Relaxed surfaces of BaLa2Co5NiSi6 (I-4m2)

Miller indices refer to the conventional cell with roughly a = 4.0 Å, c = 31.0 Å. A slab's termination, or an adsorbate's site, needn't be the most stable one. Unless it was free, the lattice is the bulk crystal's, which may come from another functional.

A (118) slab (10 Ba, 50 Co, 20 La, 10 Ni and 60 Si atoms, net moment 0.4 μB), relaxed in r2SCAN:
150
Lattice="5.7285 0 0 0 38.9494 0 0 0 27.3807" pbc="T T F"
Ba 0 0.24 7.982
Si 2.879 4.894 8.117
Si 0.015 24.63 8.102
La 0.002 6.061 8.596
Si 2.835 10.573 8.627
Co 1.4 22.864 8.617
Co 4.338 22.883 8.616
La 2.864 25.785 8.622
Co 1.518 3.182 8.737
Co 4.221 3.17 8.738
Si 5.703 30.251 8.868
Si 2.86 15.923 9.016
Si 0.003 21.181 9.024
La 5.722 11.763 9.068
Si 2.87 1.448 9.159
Co 1.565 8.807 9.249
Ni 4.162 8.842 9.231
Si 0.005 35.693 9.303
Ni 1.296 28.497 9.406
Co 4.431 28.466 9.427
La 2.857 31.39 9.36
Si 2.887 6.983 9.523
Si 0.021 26.624 9.607
Co 1.514 14.363 9.721
Ba 5.723 17.765 9.743
Co 4.188 14.368 9.751
Si 2.855 12.624 10.092
Co 1.292 34.031 10.09
Co 4.42 34.032 10.077
Si 2.866 22.834 10.305
Ba 2.868 37.16 10.277
Si 0.003 3.213 10.381
Si 5.723 32.236 10.403
Co 1.472 21.043 10.68
Co 4.256 21.044 10.672
Si 5.716 8.923 10.829
Co 1.409 1.457 10.868
Co 4.327 1.454 10.873
Si 2.849 28.512 11.01
La 0.008 23.878 11.102
La 2.874 4.305 11.156
Si 2.863 19.357 11.177
Ni 1.414 7.147 11.329
Co 4.335 7.135 11.33
Si 5.727 14.455 11.303
Co 1.474 26.701 11.418
Ni 4.272 26.716 11.416
Si 0.003 38.747 11.405
Si 2.856 33.99 11.644
La 2.859 9.986 11.682
Si 0.008 5.395 11.836
Si 2.87 24.937 11.833
Co 1.441 12.802 11.887
Co 4.283 12.797 11.888
La 5.721 29.539 11.905
Co 1.412 32.344 12.205
Co 4.308 32.354 12.198
Si 5.728 11.154 12.411
Ba 2.86 16.076 12.357
Si 5.725 20.959 12.385
Si 2.866 1.482 12.593
Si 2.861 30.685 12.668
Ba 5.725 35.573 12.718
Co 1.445 19.297 12.905
Co 4.278 19.296 12.903
Si 2.875 7.201 13.107
Si 0.008 26.688 13.184
Co 1.408 38.787 13.163
Co 4.321 38.786 13.165
La 2.868 22.151 13.324
Si 5.725 17.67 13.431
La 0.007 2.685 13.469
Si 2.863 12.806 13.622
Co 1.418 5.525 13.69
Ni 4.329 5.525 13.69
Ni 1.47 24.999 13.69
Co 4.272 24.999 13.69
Si 2.863 37.193 13.759
La 0.007 8.364 13.912
Si 5.725 32.329 13.95
La 2.868 27.848 14.057
Co 1.408 11.212 14.217
Co 4.321 11.213 14.216
Si 0.008 23.311 14.197
Si 2.875 3.849 14.274
Co 1.445 30.702 14.476
Co 4.278 30.703 14.478
Ba 5.725 14.426 14.662
Si 2.861 19.313 14.713
Si 2.866 9.567 14.788
Si 5.725 29.04 14.996
Ba 2.86 33.923 15.024
Si 5.728 38.845 14.97
Co 4.308 17.645 15.183
Co 1.412 17.655 15.176
Si 0.008 5.654 15.545
La 5.721 20.46 15.475
Si 2.87 25.061 15.547
Co 1.441 37.196 15.493
Co 4.283 37.202 15.493
La 2.859 1.063 15.699
Si 2.856 16.009 15.737
Si 0.003 11.252 15.976
Co 1.474 23.298 15.963
Ni 4.272 23.283 15.964
Ni 1.414 3.903 16.052
Co 4.335 3.915 16.05
Si 5.727 35.544 16.078
La 2.874 6.745 16.224
Si 2.863 30.642 16.204
La 0.008 26.121 16.278
Si 2.849 21.486 16.371
Co 1.409 9.592 16.513
Co 4.327 9.595 16.507
Si 5.716 2.127 16.551
Co 1.472 28.956 16.701
Co 4.256 28.955 16.708
Si 0.003 7.836 16.999
Si 5.723 17.763 16.978
Ba 2.868 12.839 17.103
Si 2.866 27.165 17.076
Co 1.292 15.967 17.291
Co 4.42 15.967 17.304
Si 2.855 37.375 17.289
Ba 5.723 32.234 17.637
Co 4.188 35.631 17.63
Co 1.514 35.636 17.659
Si 0.021 23.375 17.774
Si 2.887 4.067 17.858
La 2.857 18.609 18.021
Ni 1.296 21.502 17.975
Co 4.431 21.533 17.953
Co 1.565 2.243 18.132
Ni 4.162 2.207 18.149
Si 0.005 14.306 18.077
Si 2.87 9.602 18.222
La 5.722 38.236 18.313
Si 0.003 28.818 18.356
Si 2.86 34.076 18.364
Si 5.703 19.748 18.513
Co 1.518 7.868 18.644
Co 4.221 7.88 18.643
Si 2.835 0.477 18.754
La 0.002 4.989 18.785
La 2.864 24.214 18.759
Co 1.4 27.134 18.764
Co 4.338 27.116 18.764
Si 2.879 6.155 19.263
Si 0.015 25.369 19.279
Ba 0 10.81 19.398

A (102) slab (6 Ba, 30 Co, 12 La, 6 Ni and 36 Si atoms, net moment 0.8 μB), relaxed in r2SCAN with the first 38 atoms held:
90
Lattice="4.0506 0 0 0 32.5213 0 0 0 28.5452" pbc="T T F"
La 0 9.009 11.946
Co 0 1.329 12.062
Co 0 17.594 12.063
Si 2.025 18.606 12.323
Si 0 26.645 12.299
Co 2.025 11.396 12.56
Co 2.025 27.66 12.561
La 2.025 3.72 12.676
Si 0 12.328 12.799
Si 2.025 21.287 13.013
Ni 0 6.112 13.292
Co 0 22.373 13.292
Ba 0 30.503 13.292
Si 2.025 7.198 13.571
Si 0 16.158 13.784
La 2.025 24.765 13.907
Co 2.025 0.828 14.024
Co 2.025 17.086 14.023
Si 0 1.84 14.284
Si 2.025 9.88 14.261
Co 0 10.895 14.522
Co 0 27.152 14.521
La 0 19.476 14.638
Si 2.025 28.084 14.761
Si 0 4.522 14.974
Co 2.025 5.608 15.253
Ba 2.025 13.738 15.253
Ni 2.025 21.868 15.253
Si 0 22.954 15.533
Si 2.025 31.914 15.746
La 0 8 15.869
Co 0 0.32 15.985
Co 0 16.585 15.985
Si 2.025 17.596 16.246
Si 0 25.636 16.222
Co 2.025 10.387 16.483
Co 2.025 26.651 16.484
La 2.025 2.711 16.599
Si 2.025 1.789 7.865
Co 0 2.393 8.404
Si 0 28.065 8.403
La 2.025 4.765 8.676
Co 2.025 28.427 8.983
Si 2.025 22.698 9.07
Ba 0 31.569 9.18
Ni 0 7.129 9.693
Si 2.025 8.12 9.651
Co 0 23.238 9.653
Si 0 17.379 9.759
La 2.025 25.776 9.752
Co 2.025 1.914 10.148
Si 2.025 10.744 10.302
Co 2.025 17.835 10.316
Si 0 2.952 10.49
La 0 20.479 10.518
Co 0 28.245 10.714
Co 0 11.645 10.757
Si 2.025 29.232 10.988
Si 0 5.433 11.104
Ba 2.025 14.753 11.165
Co 2.025 6.545 11.343
Ni 2.025 22.919 11.386
Si 0 24.018 11.699
Si 2.025 0.361 11.79
Si 0 11.353 16.762
Si 2.025 20.201 16.835
Ni 0 5.167 17.18
Co 0 21.286 17.169
Si 2.025 6.279 17.418
Ba 0 29.496 17.381
Si 0 14.999 17.553
Co 2.025 0.079 17.783
Co 2.025 15.988 17.828
La 2.025 23.832 18.032
Si 2.025 8.754 18.056
Si 0 0.976 18.244
Co 0 26.414 18.23
Co 0 9.794 18.397
Co 2.025 4.622 18.841
La 0 18.42 18.763
Si 2.025 26.9 18.782
Ni 2.025 20.972 18.891
Si 0 3.644 18.965
Ba 2.025 12.652 19.365
Si 0 21.664 19.408
Co 0 15.785 19.563
La 0 6.808 19.88
Co 2.025 9.304 20.136
Si 2.025 16.201 20.138
Si 0 9.844 20.682
